Relaxed structures from a DFT study of the Lu vacancy on Lu-terminated C15 Al2Lu(100)

They can include metastable forms and reference structures, such as a clean host or a free molecule. Learned potentials proposed many of the starting structures, and made any amorphous part.

A slab (Al40Lu23), relaxed in r2SCAN with the first 28 atoms held:
63
Lattice="10.8946 0 0 0 10.8946 0 0 0 25" pbc="T T F"
Lu 0 2.724 6.5
Lu 5.447 2.724 6.5
Lu 0 8.171 6.5
Lu 5.447 8.171 6.5
Al 2.724 1.362 7.463
Al 8.171 1.362 7.463
Al 2.724 4.085 7.463
Al 8.171 4.085 7.463
Al 2.724 6.809 7.463
Al 8.171 6.809 7.463
Al 2.724 9.533 7.463
Al 8.171 9.533 7.463
Lu 0 0 8.426
Lu 5.447 0 8.426
Lu 0 5.447 8.426
Lu 5.447 5.447 8.426
Al 1.362 2.724 9.389
Al 4.085 2.724 9.389
Al 6.809 2.724 9.389
Al 9.533 2.724 9.389
Al 1.362 8.171 9.389
Al 4.085 8.171 9.389
Al 6.809 8.171 9.389
Al 9.533 8.171 9.389
Lu 2.724 0 10.352
Lu 8.171 0 10.352
Lu 2.724 5.447 10.352
Lu 8.171 5.447 10.352
Al 0 1.36 11.338
Al 5.447 1.361 11.29
Al 0 4.083 11.335
Al 5.447 4.092 11.314
Al 0 6.812 11.334
Al 5.447 6.802 11.314
Al 0 9.535 11.338
Al 5.447 9.534 11.29
Lu 2.704 2.722 12.276
Lu 8.19 2.722 12.277
Lu 2.704 8.173 12.276
Lu 8.19 8.173 12.277
Al 4.103 0 13.205
Al 6.792 0 13.205
Al 1.39 0.001 13.277
Al 9.505 0 13.278
Al 1.362 5.448 13.283
Al 4.064 5.447 13.275
Al 6.831 5.447 13.276
Al 9.533 5.448 13.283
Lu 5.447 2.747 14.127
Lu 5.447 8.147 14.128
Lu 0 2.679 14.22
Lu 0.001 8.217 14.22
Al 2.868 1.385 15.159
Al 8.026 1.385 15.159
Al 2.868 9.51 15.159
Al 8.025 9.511 15.159
Al 2.693 4.026 15.268
Al 8.201 4.026 15.269
Al 2.694 6.869 15.268
Al 8.201 6.87 15.269
Lu 5.447 0 15.985
Lu 0 5.45 16.032
Lu 5.447 5.447 16.022
